Relaxed structures from a DFT study of Cl substituting for Si at the coincidence interface of Si-terminated CoSi2(111) with N-terminated WC-type TaN(0001)

They can include metastable forms and reference structures, such as a clean host or a free molecule. Learned potentials proposed many of the starting structures, and made any amorphous part.

A slab (ClCo35N48Si69Ta36), relaxed in r2SCAN with the first 45 atoms held:
189
Lattice="9.3964 3.255 0 -7.5171 6.51 0 0 0 36.38" pbc="T T F"
Ta 7.834 2.741 13.385
Ta 1.243 6.477 13.397
Ta -1.62 7.061 13.447
Ta -4.402 7.584 13.423
Ta 0.34 1.654 13.502
Ta 5.021 3.206 13.506
Ta 2.19 3.766 13.502
Ta -0.641 4.386 13.514
Ta -3.502 4.877 13.504
Ta 6.88 5.431 13.491
Ta 4.037 5.917 13.502
Ta 3.084 8.672 13.487
N -1.221 1.073 14.719
N 1.466 8.096 14.665
N -2.223 3.815 14.759
N 5.325 4.849 14.752
N -0.349 6.086 14.77
N -5.903 7.038 14.83
N 4.295 7.526 14.759
N -1.121 8.677 14.821
N 3.455 2.626 14.873
N 0.604 3.313 14.901
N 2.375 5.402 14.858
N -3.159 6.54 14.853
Si 0.085 7.573 15.648
Si -4.241 7.507 15.932
Si 1.646 4.193 16.083
Si -0.588 0.895 16.301
Si -2.207 4.074 16.448
Si 5.314 4.475 16.415
Si 3.679 7.435 16.369
Co -2.213 6.383 16.715
Co -6.064 6.495 16.767
Co 6.92 2.899 16.895
Co 3.489 3.047 16.857
Co 1.75 6.306 16.904
Co -0.223 3.015 17.001
Co 5.385 6.49 17.513
Si -0.274 5.268 17.642
Si -4.089 5.486 17.621
Si 1.522 8.485 17.634
Si -2.158 1.924 17.802
Si 5.203 1.877 17.822
Si 1.625 2.029 17.787
Si 3.479 5.184 17.825
N 1.542 0.548 6.513
N 6.242 2.172 6.504
N 3.427 2.716 6.516
N 0.609 3.262 6.521
N -2.211 3.803 6.524
N 8.124 4.349 6.513
N 5.307 4.887 6.523
N 2.492 5.427 6.514
N -0.333 5.969 6.507
N -3.156 6.51 6.512
N 4.364 7.598 6.519
N 1.545 8.142 6.5
Ta 3.112 1.078 7.578
Ta 0.295 1.626 7.587
Ta 7.812 2.709 7.564
Ta 4.995 3.249 7.584
Ta 2.177 3.792 7.587
Ta -0.644 4.336 7.591
Ta -3.465 4.875 7.592
Ta 6.874 5.423 7.594
Ta 4.058 5.961 7.593
Ta 1.237 6.503 7.567
Ta -1.587 7.045 7.571
Ta 3.113 8.674 7.578
N 1.546 0.539 9.144
N 6.243 2.166 9.133
N 3.429 2.708 9.148
N 8.127 4.347 9.144
N 2.493 5.413 9.145
N -0.334 5.957 9.137
N -3.154 6.499 9.143
N 1.551 8.132 9.128
N 0.609 3.253 9.154
N -2.212 3.794 9.157
N 5.308 4.878 9.156
N 4.368 7.585 9.152
Ta 7.815 2.714 10.536
Ta 1.236 6.502 10.54
Ta -1.587 7.046 10.549
Ta 3.113 1.078 10.553
Ta 0.297 1.63 10.57
Ta 4.996 3.251 10.568
Ta 2.177 3.79 10.571
Ta -0.647 4.336 10.576
Ta -3.468 4.873 10.576
Ta 6.873 5.427 10.578
Ta 4.056 5.958 10.577
Ta 3.114 8.673 10.558
N 1.54 0.534 12.001
N -1.255 1.105 11.991
N 6.249 2.165 11.976
N 3.439 2.707 12.006
N 0.612 3.267 12.024
N -2.214 3.808 12.03
N 5.311 4.867 12.024
N 2.49 5.401 11.996
N -0.342 5.971 11.979
N -3.158 6.495 11.992
N 4.35 7.582 12.02
N 1.55 8.13 11.952
Si -2.166 6.245 19.148
Si 3.425 3.006 19.249
Si 7.143 2.966 19.21
Si -5.998 6.284 19.154
Si 1.557 6.267 19.194
Si -0.305 3.001 19.269
Si 5.275 6.138 19.613
Co -4.081 5.122 19.86
Co 1.534 8.439 19.932
Co 1.572 1.888 20.034
Co 5.276 1.866 20.033
Co -0.324 5.18 19.958
Co 3.37 5.129 20.094
Co 7.212 5.121 20.059
Si -0.301 0.81 20.805
Si 5.297 4.002 20.843
Si -2.175 4.082 20.794
Si 1.503 4.052 20.828
Si -4.098 7.275 20.78
Si -0.329 7.332 20.77
Si 3.383 7.356 20.771
Si 1.543 1.883 22.339
Si 5.299 1.87 22.334
Si -4.082 5.129 22.254
Si -0.334 5.15 22.302
Si 1.54 8.417 22.284
Si 3.397 5.123 22.375
Si 7.182 5.133 22.364
Co 3.423 7.324 23.049
Co -0.338 0.809 23.111
Co 1.512 4.042 23.131
Co 5.292 4.044 23.108
Co -2.206 4.057 23.09
Co -4.097 7.278 23.063
Co -0.322 7.314 23.063
Si 3.411 2.943 23.845
Si 7.178 2.963 23.849
Si -5.978 6.218 23.834
Si -2.205 6.226 23.831
Si 1.548 6.232 23.834
Si 5.294 6.229 23.831
Si -0.35 2.966 23.932
Si -0.348 0.796 25.407
Si 1.536 4.035 25.418
Si 5.294 4.044 25.39
Si -2.21 4.053 25.394
Si -4.094 7.296 25.365
Si -0.33 7.307 25.364
Si 3.422 7.303 25.361
Co 7.178 2.941 26.148
Co 3.432 2.96 26.146
Co -5.987 6.206 26.127
Co -2.225 6.229 26.133
Co 1.558 6.212 26.127
Co 5.298 6.232 26.128
Co -0.345 2.957 26.263
Si 1.639 1.816 26.881
Si 5.3 1.874 26.939
Si -4.106 5.142 26.917
Si 3.436 5.134 26.922
Si 7.081 5.069 26.879
Si -0.338 5.245 26.874
Si 1.541 8.367 26.927
Si 1.551 6.149 28.439
Si -6.037 6.24 28.44
Si -2.222 6.201 28.447
Si 5.355 6.257 28.441
Cl -0.337 2.96 28.474
Si 3.412 2.974 28.453
Si 7.199 2.959 28.455
Co -2.148 1.905 29.237
Co 1.48 1.917 29.238
Co 5.302 1.873 29.218
Co -0.345 5.053 29.231
Co -4.157 5.192 29.203
Co 3.507 5.154 29.208
Co 1.523 8.296 29.212
Si 5.369 4.064 29.836
Si -0.354 7.229 29.837
Si -4.146 7.349 29.834
Si 3.424 7.3 29.848
Si -0.342 0.581 30.033
Si 1.724 4.144 30.031
Si -2.392 4.153 30.029
